Relaxed surfaces of YCo (I41/amd)

Miller indices refer to the conventional cell with roughly a = 4.0 Å, c = 20.7 Å. A slab's termination, or an adsorbate's site, needn't be the most stable one. Unless it was free, the lattice is the bulk crystal's, which may come from another functional.

A (001) slab (4 Co and 4 Y atoms), relaxed in r2SCAN:
8
Lattice="3.9798 0 0 0 3.9798 0 0 0 23.5676" pbc="T T F"
Y 0 0.995 7.649
Co 1.99 2.985 8.639
Co 0 2.985 9.666
Y 1.99 0.995 10.623
Y 0 2.985 12.944
Co 1.99 0.995 13.902
Co 1.99 2.985 14.928
Y 0 0.995 15.918
